Relaxed structures from a DFT study of these cases:
- the reaction O-H* + MoO2Cl2 → O-MoO2Cl* + HCl at a full inhibitor layer of acetylacetone (enol) (bound by Hacac + OH* → C5H7O2* + H2O; 3.0 per nm²), less one molecule per cell, on hydroxylated monoclinic ZrO2(-111), with 4.5 bridging OH per nm²
- MoO2Cl2 adsorbed on a full inhibitor layer of acetylacetone (enol) (bound by Hacac + OH* → C5H7O2* + H2O; 3.0 per nm²), less one molecule per cell, on hydroxylated monoclinic ZrO2(-111), with 4.5 bridging OH per nm²
- the reaction [C5H7O2]* + MoO2Cl2 → Cl* + [C5H7O2]MoO2Cl* at a full inhibitor layer of acetylacetone (enol) (bound by Hacac + OH* → C5H7O2* + H2O; 3.0 per nm²), less one molecule per cell, on hydroxylated monoclinic ZrO2(-111), with 4.5 bridging OH per nm²
- the reaction O-H* + MoO2Cl2 → O-MoO2Cl* + HCl at a full inhibitor layer of acetylacetone (enol) (bound by Hacac + OH* → C5H7O2* + H2O; 3.0 per nm²) on hydroxylated monoclinic ZrO2(-111), with 4.5 bridging OH per nm²
- the reaction [C5H7O2]* + MoO2Cl2 → Cl* + [C5H7O2]MoO2Cl* at a full inhibitor layer of acetylacetone (enol) (bound by Hacac + OH* → C5H7O2* + H2O; 3.0 per nm²) on hydroxylated monoclinic ZrO2(-111), with 4.5 bridging OH per nm²
- MoO2Cl2 adsorbed on a full inhibitor layer of acetylacetone (enol) (bound by Hacac + OH* → C5H7O2* + H2O; 3.0 per nm²) on hydroxylated monoclinic ZrO2(-111), with 4.5 bridging OH per nm²

They can include metastable forms and reference structures, such as a clean host or a free molecule. Learned potentials proposed many of the starting structures, and made any amorphous part.

A slab (C15H30O81Zr36), relaxed in r2SCAN+rVV10 with the first 45 atoms held:
162
Lattice="11.9703 0 0 -4.9808 11.1149 0 0 0 27.5" pbc="T T F"
H 0.136 2.003 6.001
H 6.455 5.707 6.001
H 0.808 9.414 6
H 7.439 2.711 6.131
H 1.79 6.416 6.131
H -3.862 10.115 6.135
O -0.314 2.757 6.399
O 6.005 6.461 6.4
O 0.357 10.167 6.4
O 7.946 3.331 6.665
O 2.297 7.037 6.664
O -3.355 10.739 6.665
O 10.665 0.424 7.316
O 5.014 4.129 7.315
O -0.636 7.834 7.316
O 4.149 0.677 7.63
O 8.146 0.699 7.563
Zr 9.684 2.355 7.648
O -1.501 4.382 7.631
O 2.496 4.404 7.561
Zr 4.033 6.059 7.648
O -3.155 8.109 7.562
O 4.819 8.087 7.63
Zr -1.617 9.764 7.647
Zr 3.741 2.632 8.046
Zr -1.91 6.337 8.046
Zr 4.411 10.042 8.046
Zr 6.226 0.108 8.101
Zr 0.575 3.813 8.1
Zr 6.894 7.518 8.101
O 1.751 2.014 8.175
O 8.07 5.719 8.178
O 2.42 9.424 8.178
Zr 0.501 0.4 8.405
Zr 6.821 4.106 8.405
Zr 1.17 7.811 8.405
O 5.89 2.14 8.743
O 0.24 5.845 8.743
O 6.559 9.55 8.743
O -0.659 2.231 9.026
O 5.661 5.936 9.027
O 0.01 9.641 9.027
O 8.57 3.07 9.241
O 2.919 6.775 9.241
O -2.731 10.48 9.241
O 3.805 3.012 9.981
O -1.85 6.715 9.978
O 4.47 10.434 9.98
O 6.679 0.193 10.314
O 1.027 3.897 10.307
O 7.346 7.597 10.316
O 0.242 0.316 10.542
O 6.564 4.02 10.544
O 0.912 7.725 10.545
Zr 5.565 2.034 10.849
Zr -0.095 5.736 10.84
Zr 6.221 9.448 10.844
O 4.25 0.467 11.038
O -1.408 4.164 11.029
O 4.919 7.874 11.027
Zr -0.274 2.335 11.167
Zr 6.041 6.042 11.187
Zr 0.393 9.746 11.192
Zr 8.622 3.545 11.271
Zr 2.976 7.268 11.259
Zr -2.671 10.964 11.256
O 9.748 1.729 11.436
O 4.092 5.444 11.422
O -1.56 9.136 11.426
Zr 8.422 0.163 11.567
Zr 2.783 3.865 11.553
Zr -2.876 7.561 11.555
O 1.81 1.867 11.852
O 8.108 5.556 11.885
O 2.471 9.283 11.865
O 7.301 1.995 12.102
O 1.659 5.698 12.079
O -3.999 9.409 12.082
O 4.562 2.943 12.427
O -1.13 6.586 12.415
O 5.187 10.302 12.424
O -0.189 2.849 13.178
O 6.1 6.507 13.224
O 0.452 10.213 13.206
O 8.956 3.616 13.501
O 3.354 7.358 13.464
O -2.308 11.052 13.461
O 2.459 3.767 13.645
O -3.201 7.478 13.637
O 8.111 0.064 13.673
Zr 1.546 1.762 13.99
Zr 7.851 5.466 14.032
Zr 2.205 9.169 14.01
O 0.221 0.201 14.12
O 0.895 7.582 14.082
Zr 2.086 5.774 14.24
Zr -3.588 9.471 14.245
Zr 7.721 2.04 14.344
Zr 4.572 3.296 14.378
O 6.59 3.855 14.379
Zr -1.081 7.029 14.352
Zr 5.236 10.726 14.364
O 5.751 1.462 14.662
O 6.463 8.94 14.748
Zr -1.239 3.615 14.789
O 0.189 5.221 14.799
Zr -0.628 11.002 14.845
O 9.793 1.583 14.928
O 4.106 5.267 14.928
Zr 5.03 7.299 14.864
O -1.556 8.957 14.918
O -2.312 5.488 15.045
O 3.299 1.801 15.11
O 3.982 9.199 15.125
O 0.498 2.544 15.69
O 6.836 6.338 15.664
O 1.103 9.903 15.66
O 2.481 6.822 16.13
O -3.139 10.515 16.132
H 1.018 3.024 16.339
O 7.84 2.334 16.507
H 1.412 10.11 16.543
H 6.934 6.226 16.611
H 11.395 0.629 16.825
O -1.642 3.759 16.908
H 0.068 7.993 16.87
O 4.321 0.161 17.071
H 0.171 6.237 17.147
O 4.982 7.501 17.101
H 6.525 9.984 17.129
C 2.03 7.294 17.221
C -3.601 11.059 17.182
H 3.113 10.788 17.4
C 6.897 10.967 17.435
C 0.552 7.21 17.472
C 8.252 1.77 17.563
H 6.54 0.494 17.69
C 7.597 0.478 17.96
C 3.607 0.703 17.969
C 10.27 3.172 18.024
C 2.211 0.63 18.074
C 4.282 7.91 18.068
C 2.878 7.875 18.164
C 9.298 2.232 18.377
H 11.622 0.046 18.476
H 0.298 7.387 18.516
H 5.016 2.189 18.575
H 0.355 3.251 18.569
H 1.749 1.09 18.937
H 7.715 0.261 19.022
C 4.356 1.454 19.041
C -0.613 3.508 19.009
H 2.436 8.249 19.079
H 6.104 8.376 19.1
H -0.609 4.587 19.182
H 9.426 1.732 19.329
C 5.031 8.464 19.257
H 4.775 9.518 19.401
H 4.993 0.757 19.592
H 3.689 1.954 19.742
H -0.724 2.988 19.959
H 4.747 7.937 20.171

A slab (C15Cl2H30MoO83Zr36), relaxed in r2SCAN+rVV10 with the first 45 atoms held:
167
Lattice="11.9703 0 0 -4.9808 11.1149 0 0 0 27.5" pbc="T T F"
H 0.136 2.003 6.001
H 6.455 5.707 6.001
H 0.808 9.414 6
H 7.439 2.711 6.131
H 1.79 6.416 6.131
H -3.862 10.115 6.135
O -0.314 2.757 6.399
O 6.005 6.461 6.4
O 0.357 10.167 6.4
O 7.946 3.331 6.665
O 2.297 7.037 6.664
O -3.355 10.739 6.665
O 10.665 0.424 7.316
O 5.014 4.129 7.315
O -0.636 7.834 7.316
O 4.149 0.677 7.63
O 8.146 0.699 7.563
Zr 9.684 2.355 7.648
O -1.501 4.382 7.631
O 2.496 4.404 7.561
Zr 4.033 6.059 7.648
O -3.155 8.109 7.562
O 4.819 8.087 7.63
Zr -1.617 9.764 7.647
Zr 3.741 2.632 8.046
Zr -1.91 6.337 8.046
Zr 4.411 10.042 8.046
Zr 6.226 0.108 8.101
Zr 0.575 3.813 8.1
Zr 6.894 7.518 8.101
O 1.751 2.014 8.175
O 8.07 5.719 8.178
O 2.42 9.424 8.178
Zr 0.501 0.4 8.405
Zr 6.821 4.106 8.405
Zr 1.17 7.811 8.405
O 5.89 2.14 8.743
O 0.24 5.845 8.743
O 6.559 9.55 8.743
O -0.659 2.231 9.026
O 5.661 5.936 9.027
O 0.01 9.641 9.027
O 8.57 3.07 9.241
O 2.919 6.775 9.241
O -2.731 10.48 9.241
O 3.809 3.019 9.985
O -1.853 6.714 9.98
O 4.472 10.431 9.981
O 6.679 0.197 10.315
O 1.031 3.898 10.311
O 7.348 7.596 10.317
O 0.244 0.313 10.546
O 6.565 4.023 10.544
O 0.909 7.726 10.544
Zr -0.097 5.735 10.84
Zr 6.224 9.448 10.845
Zr 5.561 2.04 10.861
O 4.249 0.47 11.03
O -1.404 4.162 11.033
O 4.917 7.874 11.019
Zr -0.264 2.335 11.173
Zr 6.038 6.044 11.179
Zr 2.97 7.274 11.248
Zr 0.391 9.755 11.192
Zr 8.628 3.53 11.261
Zr -2.67 10.966 11.258
O 9.754 1.721 11.427
O 4.093 5.453 11.425
O -1.561 9.135 11.424
Zr 8.422 0.16 11.568
Zr 2.795 3.861 11.568
Zr -2.872 7.564 11.56
O 1.818 1.869 11.847
O 8.115 5.55 11.877
O 2.461 9.291 11.856
O 7.306 1.993 12.095
O 1.658 5.7 12.072
O -3.995 9.401 12.086
O -1.137 6.591 12.422
O 5.183 10.277 12.434
O 4.569 2.945 12.454
O -0.18 2.831 13.18
O 6.12 6.531 13.219
O 0.446 10.225 13.207
O 3.325 7.389 13.439
O -2.297 11.06 13.447
O 8.971 3.608 13.484
O 8.112 0.062 13.675
O 2.456 3.763 13.658
O -3.216 7.464 13.66
Zr 1.557 1.755 13.992
Zr 7.876 5.433 13.983
Zr 2.18 9.191 14.003
O 0.219 0.174 14.087
O 0.885 7.586 14.102
Zr 2.058 5.775 14.219
Zr -3.572 9.482 14.244
Zr 7.725 2.039 14.344
Zr 4.579 3.315 14.43
O 6.601 3.886 14.351
Zr -1.095 7.021 14.366
Zr 5.248 10.717 14.373
O 5.764 1.475 14.674
Zr -1.233 3.603 14.798
O 0.159 5.217 14.752
O 4.115 5.339 14.796
Zr 4.971 7.296 14.792
O 6.503 8.884 14.813
O 9.819 1.559 14.891
O -1.558 8.961 14.903
Zr -0.643 11.017 14.876
O 3.31 1.807 15.11
O -2.337 5.473 15.053
O 3.98 9.179 15.113
O 0.518 2.548 15.661
O 1.098 9.913 15.659
O 6.839 6.287 15.802
H 7.309 7.134 15.925
O -3.057 10.638 16.049
O 2.435 6.702 16.149
O 7.943 2.397 16.441
H 0.978 2.896 16.429
H 1.363 10.098 16.561
H 11.461 0.692 16.752
O -1.523 3.753 16.912
H 0.004 7.972 16.852
H 6.598 10.038 17.035
O 4.376 0.145 17.093
H 0.104 6.212 17.138
O 4.933 7.397 17.124
C -3.538 11.111 17.134
C 1.966 7.267 17.185
Cl 5.165 4.093 17.3
H 3.039 10.842 17.323
C 0.493 7.186 17.447
C 6.957 11.02 17.353
C 8.321 1.802 17.501
H 6.526 0.653 17.594
C 7.573 0.563 17.882
Mo 6.691 5.811 17.948
Cl 8.132 7.754 17.9
C 10.327 3.183 18.033
C 4.2 8.008 17.992
C 2.262 0.581 18.096
C 3.665 0.574 18.054
C 2.805 7.972 18.052
C 9.38 2.197 18.319
O 7.968 4.798 18.33
H 11.671 0.073 18.394
H 0.244 7.373 18.491
H 0.324 3.675 18.725
H 7.66 0.336 18.944
H 2.346 8.475 18.894
H 4.603 9.868 18.928
H 1.792 0.946 18.998
H 5.055 1.895 18.989
H 5.966 8.73 18.992
C -0.698 3.633 19.109
C 4.887 8.819 19.054
C 4.408 1.06 19.267
H 9.46 1.704 19.278
H -0.979 4.652 19.391
O 5.967 6.152 19.432
H 5.049 0.257 19.637
H -0.738 3.003 19.995
H 4.553 8.504 20.044
H 3.737 1.378 20.062

A slab (C15ClH29MoO83Zr36), relaxed in r2SCAN+rVV10 with the first 45 atoms held:
165
Lattice="11.9703 0 0 -4.9808 11.1149 0 0 0 27.5" pbc="T T F"
H 0.136 2.003 6.001
H 6.455 5.707 6.001
H 0.808 9.414 6
H 7.439 2.711 6.131
H 1.79 6.416 6.131
H -3.862 10.115 6.135
O -0.314 2.757 6.399
O 6.005 6.461 6.4
O 0.357 10.167 6.4
O 7.946 3.331 6.665
O 2.297 7.037 6.664
O -3.355 10.739 6.665
O 10.665 0.424 7.316
O 5.014 4.129 7.315
O -0.636 7.834 7.316
O 4.149 0.677 7.63
O 8.146 0.699 7.563
Zr 9.684 2.355 7.648
O -1.501 4.382 7.631
O 2.496 4.404 7.561
Zr 4.033 6.059 7.648
O -3.155 8.109 7.562
O 4.819 8.087 7.63
Zr -1.617 9.764 7.647
Zr 3.741 2.632 8.046
Zr -1.91 6.337 8.046
Zr 4.411 10.042 8.046
Zr 6.226 0.108 8.101
Zr 0.575 3.813 8.1
Zr 6.894 7.518 8.101
O 1.751 2.014 8.175
O 8.07 5.719 8.178
O 2.42 9.424 8.178
Zr 0.501 0.4 8.405
Zr 6.821 4.106 8.405
Zr 1.17 7.811 8.405
O 5.89 2.14 8.743
O 0.24 5.845 8.743
O 6.559 9.55 8.743
O -0.659 2.231 9.026
O 5.661 5.936 9.027
O 0.01 9.641 9.027
O 8.57 3.07 9.241
O 2.919 6.775 9.241
O -2.731 10.48 9.241
O 3.807 3.035 9.98
O -1.851 6.723 9.977
O 4.482 10.441 9.974
O 6.674 0.19 10.313
O 1.035 3.902 10.317
O 7.348 7.596 10.308
O 0.248 0.321 10.549
O 6.565 4.03 10.542
O 0.911 7.723 10.546
Zr -0.091 5.738 10.843
Zr 6.23 9.447 10.841
Zr 5.547 2.043 10.86
O 4.242 0.462 11.013
O -1.406 4.17 11.008
O 4.914 7.876 11.008
Zr -0.271 2.349 11.182
Zr 6.045 6.042 11.171
Zr 0.39 9.748 11.185
Zr 8.627 3.564 11.266
Zr 2.974 7.268 11.254
Zr -2.673 10.968 11.263
O 9.756 1.736 11.448
O -1.56 9.136 11.436
Zr 8.426 0.163 11.543
O 4.105 5.449 11.453
Zr 2.801 3.859 11.581
Zr -2.88 7.56 11.558
O 1.807 1.882 11.87
O 8.099 5.574 11.894
O 2.474 9.284 11.856
O 7.316 1.999 12.063
O 1.661 5.696 12.093
O -4.001 9.4 12.084
O 4.527 2.887 12.442
O -1.157 6.574 12.414
O 5.189 10.283 12.421
O -0.183 2.882 13.196
O 6.128 6.602 13.2
O 0.466 10.25 13.195
O -2.307 11.051 13.448
O 8.99 3.656 13.471
O 3.35 7.363 13.458
O 8.117 0.083 13.642
O 2.508 3.813 13.7
O -3.21 7.483 13.666
Zr 1.541 1.778 14
Zr 7.829 5.473 14.04
O 0.87 7.617 14.002
Zr 2.191 9.197 13.996
O 0.229 0.199 14.092
O 6.555 3.883 14.062
Zr 7.719 2.075 14.24
Zr 2.041 5.804 14.258
Zr -1.1 7.033 14.347
Zr -3.563 9.49 14.254
Zr 5.247 10.757 14.349
Zr 4.575 3.291 14.455
O 5.81 1.478 14.674
Zr 5.037 7.394 14.747
Zr -1.275 3.624 14.835
O 0.158 5.262 14.758
O 6.492 8.928 14.8
Zr -0.623 11.01 14.844
O 9.809 1.577 14.893
O -1.538 8.98 14.907
O 3.311 1.764 15.083
O 4.104 5.35 15.074
O -2.348 5.503 15.069
O 3.992 9.235 15.089
O 0.502 2.565 15.664
O 1.126 9.936 15.662
O 6.557 6.044 15.771
O 2.317 6.994 16.076
O -3.166 10.52 16.125
O 8.218 2.994 16.199
H 0.924 2.946 16.439
O 5.44 3.522 16.531
H 1.431 10.23 16.523
H 11.392 0.729 16.799
H -0.099 8.124 16.904
O -1.197 4.017 16.997
Mo 5.437 5.194 17.026
O 4.788 7.308 17.047
O 4.309 0.139 17.052
H 8.012 0.376 17.089
C 1.902 7.503 17.146
H 6.482 10.083 17.093
H 6.506 1.318 17.155
H 0.102 6.373 17.217
C -3.619 11.105 17.164
C 8.334 2.428 17.341
C 6.873 11.054 17.408
C 0.452 7.373 17.489
C 7.499 1.211 17.59
C 2.203 0.664 18.044
C 3.607 0.686 17.961
C 4.158 7.947 17.998
C 2.797 8.159 18.027
C -1.637 3.671 18.13
Cl 3.323 4.856 18.149
C 9.222 2.842 18.333
H 11.594 0.132 18.448
O 6.348 5.235 18.445
H 0.255 7.563 18.543
H 7.431 0.966 18.648
H 4.908 2.22 18.635
H 5.977 8.684 18.836
H 1.751 1.145 18.9
H 2.386 8.641 18.904
C 4.363 1.374 19.06
H 0.21 4.113 19.12
C 5.007 8.319 19.168
H 9.073 2.443 19.327
C -0.862 4.171 19.317
H 5.097 0.683 19.479
H -1.108 5.227 19.462
H 5.196 7.409 19.747
H 3.71 1.742 19.848
H 4.521 9.051 19.811
H -1.111 3.637 20.233

A slab (C15Cl2H30MoO83Zr36), relaxed in r2SCAN+rVV10 with the first 45 atoms held:
167
Lattice="11.9703 0 0 -4.9808 11.1149 0 0 0 27.5" pbc="T T F"
H 0.136 2.003 6.001
H 6.455 5.707 6.001
H 0.808 9.414 6
H 7.439 2.711 6.131
H 1.79 6.416 6.131
H -3.862 10.115 6.135
O -0.314 2.757 6.399
O 6.005 6.461 6.4
O 0.357 10.167 6.4
O 7.946 3.331 6.665
O 2.297 7.037 6.664
O -3.355 10.739 6.665
O 10.665 0.424 7.316
O 5.014 4.129 7.315
O -0.636 7.834 7.316
O 4.149 0.677 7.63
O 8.146 0.699 7.563
Zr 9.684 2.355 7.648
O -1.501 4.382 7.631
O 2.496 4.404 7.561
Zr 4.033 6.059 7.648
O -3.155 8.109 7.562
O 4.819 8.087 7.63
Zr -1.617 9.764 7.647
Zr 3.741 2.632 8.046
Zr -1.91 6.337 8.046
Zr 4.411 10.042 8.046
Zr 6.226 0.108 8.101
Zr 0.575 3.813 8.1
Zr 6.894 7.518 8.101
O 1.751 2.014 8.175
O 8.07 5.719 8.178
O 2.42 9.424 8.178
Zr 0.501 0.4 8.405
Zr 6.821 4.106 8.405
Zr 1.17 7.811 8.405
O 5.89 2.14 8.743
O 0.24 5.845 8.743
O 6.559 9.55 8.743
O -0.659 2.231 9.026
O 5.661 5.936 9.027
O 0.01 9.641 9.027
O 8.57 3.07 9.241
O 2.919 6.775 9.241
O -2.731 10.48 9.241
O 3.804 3.021 9.993
O -1.841 6.714 9.981
O 4.478 10.443 9.974
O 6.676 0.221 10.33
O 1.038 3.902 10.327
O 7.35 7.596 10.301
O 0.239 0.312 10.549
O 6.567 4.022 10.542
O 0.906 7.72 10.55
Zr -0.081 5.734 10.847
Zr 6.226 9.441 10.843
Zr 5.525 2.065 10.888
O 4.238 0.464 11.02
O -1.398 4.164 11.008
O 4.911 7.88 11.002
Zr -0.262 2.34 11.173
Zr 8.645 3.556 11.242
Zr 6.032 6.048 11.167
Zr 0.393 9.763 11.184
Zr 2.97 7.276 11.253
Zr -2.675 10.951 11.259
O 9.747 1.738 11.443
O 4.09 5.456 11.416
O -1.548 9.118 11.42
Zr 8.426 0.156 11.547
Zr 2.825 3.853 11.617
Zr -2.866 7.555 11.55
O 1.808 1.868 11.841
O 8.116 5.564 11.84
O 2.455 9.301 11.84
O 7.317 2.033 12.126
O 1.661 5.693 12.099
O -4.005 9.366 12.079
O 5.17 10.277 12.423
O 4.56 2.928 12.491
O -1.154 6.543 12.451
O -0.228 2.82 13.203
O 6.13 6.544 13.188
O 0.474 10.282 13.203
O 3.298 7.408 13.422
O -2.335 10.985 13.395
O 9.033 3.712 13.512
O 8.122 0.084 13.642
O 2.431 3.756 13.711
O -3.177 7.448 13.67
Zr 7.832 5.479 13.943
O 0.18 0.173 14.042
Zr 1.579 1.702 13.958
Zr 2.185 9.197 14.001
O 0.849 7.599 14.07
Zr 7.705 2.083 14.223
Zr 2.047 5.784 14.224
Zr -3.596 9.468 14.243
O 6.583 3.916 14.31
Zr -1.089 7.033 14.387
Zr 5.222 10.728 14.361
Zr 4.561 3.34 14.595
O 4.127 5.379 14.69
O 0.103 5.223 14.773
Zr 4.936 7.299 14.817
O 6.472 8.908 14.758
O 5.887 1.523 14.854
O 3.366 1.678 14.944
Zr -1.212 3.536 14.851
O -1.505 8.982 14.86
Zr -0.631 10.963 14.867
O 9.687 1.607 15.018
O 3.978 9.217 15.072
O -2.433 5.51 15.352
O 0.573 2.458 15.613
O 6.977 6.304 15.718
O 1.151 9.921 15.669
H 7.189 7.237 15.908
O 2.587 6.909 16.03
O -3.063 10.715 15.966
H 1.042 2.868 16.347
O 8.467 3.555 16.617
H 1.417 10.158 16.56
H 11.448 0.6 16.734
H 0.177 7.84 16.904
O 5.082 7.515 16.966
H 6.611 9.952 17.007
O 4.391 0.056 17.087
H 6.7 1.571 17.052
Cl 4.059 3.636 17.101
O -0.876 3.676 17.094
C -3.532 11.052 17.114
H 0.364 6.094 17.197
C 2.179 7.228 17.206
Mo 8.537 5.571 17.264
Cl -3.231 7.963 17.276
C 6.96 10.937 17.331
C 0.718 7.085 17.492
C 8.451 2.666 17.61
C 7.138 2.067 17.927
C 4.454 7.708 18.045
C 2.273 0.376 18.132
C 3.681 0.369 18.085
C -1.147 3.026 18.128
H 6.431 2.868 18.166
C 3.054 7.674 18.187
C 9.578 2.372 18.331
O 7.227 5.27 18.289
O -2.119 5.558 18.32
H 6.691 11.088 18.375
H 0.478 7.249 18.541
H 7.213 1.364 18.753
H 0.883 2.984 18.81
H 6.151 8.567 19.013
H 1.813 0.634 19.075
H 9.478 1.705 19.176
C -0.126 3.023 19.223
H 2.645 7.879 19.166
C 4.408 0.732 19.346
H 4.679 1.789 19.278
C 5.306 7.924 19.259
H 5.322 0.146 19.431
H 5.725 6.953 19.539
H -0.227 3.974 19.756
H -0.281 2.215 19.937
H 4.744 8.327 20.1
H 3.789 0.59 20.231
